Relaxed structures from a DFT study of the aqueous cleavage of the Si-Ge bond of Si(GeH3)2F-GeH3 (a cluster model of SiGe) by HF2⁻; 3 further explicit waters

They can include metastable forms and fragments. Learned potentials proposed many of the starting structures.

The reactants' complex (3 F, 3 Ge, 16 H, 3 O and 1 Si atoms, charge -1, singlet), relaxed in B3LYP-D4 in a continuum of water:
26
pbc="F F F"
F -1.98 2.837 -1.442
Si -1.45 1.381 -0.798
Ge -3.099 0.893 0.865
Ge 0.73 1.918 0.03
Ge -1.478 -0.084 -2.69
F -0.618 -0.855 0.176
F -0.337 -1.307 2.429
O 1.447 -2.026 -0.98
O 2.378 -1.132 3.008
O 3.511 -0.935 0.449
H -4.251 1.923 0.795
H -2.503 0.955 2.287
H -3.706 -0.51 0.661
H 0.919 1.486 1.497
H 0.969 3.446 -0.047
H 1.825 1.238 -0.818
H -0.049 -0.48 -3.121
H -2.264 -1.378 -2.399
H -2.148 0.616 -3.897
H -0.477 -1.091 1.415
H 1.438 -1.747 -1.908
H 0.651 -1.589 -0.583
H 1.419 -1.191 2.826
H 2.791 -1.057 2.118
H 3.492 0.011 0.239
H 2.791 -1.321 -0.113

The products' complex (3 F, 3 Ge, 16 H, 3 O and 1 Si atoms, charge -1, singlet), relaxed in B3LYP-D4 in a continuum of water:
26
pbc="F F F"
F 1.211 -1.009 -1.22
Si -0.373 -0.946 -1.741
Ge -0.725 -0.32 -4.03
Ge -2.112 -1.403 -0.15
Ge 0.445 -0.827 3.048
F -0.293 -2.638 -2.118
F -0.371 0.784 -1.329
O 3.06 0.939 -0.267
O 1.92 2.424 1.812
O -0.681 2.148 0.991
H -2.112 0.346 -4.208
H 0.312 0.73 -4.5
H -0.667 -1.496 -5.036
H -2.593 -0.187 0.674
H -3.359 -1.962 -0.882
H -1.689 -2.497 0.86
H -0.926 -0.139 3.167
H 0.353 -2.252 3.622
H 1.488 -0.023 3.847
H -0.596 1.633 0.158
H 2.023 1.927 2.638
H 2.363 0.325 -0.556
H 0.864 -0.888 1.573
H 2.66 1.445 0.477
H 0.962 2.33 1.579
H -1.163 1.556 1.59

An intermediate (3 F, 3 Ge, 16 H, 3 O and 1 Si atoms, charge -1, singlet), relaxed in B3LYP-D4 in a continuum of water:
26
pbc="F F F"
F -0.499 3.028 2.011
Si 0.074 1.658 1.096
Ge 1.481 0.813 2.837
Ge 1.025 2.965 -0.671
Ge -2.106 0.714 0.772
F 0.732 0.1 0.083
F 0.265 -4.641 -2.946
O 0.235 -0.366 -2.509
O -0.011 -2.403 0.728
O -0.83 -2.783 -1.845
H 2.951 0.689 2.368
H 1.047 -0.606 3.278
H 1.487 1.697 4.11
H 1.067 4.48 -0.35
H 2.472 2.529 -1
H 0.217 2.813 -1.984
H -2.344 0.297 -0.699
H -2.308 -0.565 1.622
H -3.248 1.687 1.159
H -0.183 -3.856 -2.479
H 0.43 -0.119 -1.574
H -0.395 0.305 -2.813
H 0.3 -1.482 0.561
H -0.769 -2.294 1.322
H -0.589 -2.747 -0.882
H -0.5 -1.915 -2.196

An intermediate (3 F, 3 Ge, 16 H, 3 O and 1 Si atoms, charge -1, singlet), relaxed in B3LYP-D4 in a continuum of water:
26
pbc="F F F"
F -0.992 -2.574 -1.843
Si -1.082 -1.923 -0.34
Ge -2.794 -0.248 -0.422
Ge 1.16 -1.813 0.497
Ge -0.759 0.688 2.931
F 2.722 2.36 -0.062
F -1.766 -3.18 0.472
O 0.35 2.223 0.148
O 2.758 0.506 -2.107
O 0.05 0.295 -1.755
H -2.363 1.095 0.178
H -4.032 -0.764 0.34
H -3.186 -0.035 -1.9
H 1.604 -0.393 0.86
H 1.271 -2.712 1.746
H 2.102 -2.374 -0.59
H -2.161 0.904 3.678
H -1.185 -0.726 2.294
H -0.039 0.03 4.204
H 1.678 2.31 0.071
H 0.066 1.851 1.034
H 0.105 1.534 -0.524
H 3.039 0.935 -2.93
H 2.878 1.189 -1.412
H 1.009 0.306 -2.003
H -0.434 0.515 -2.564
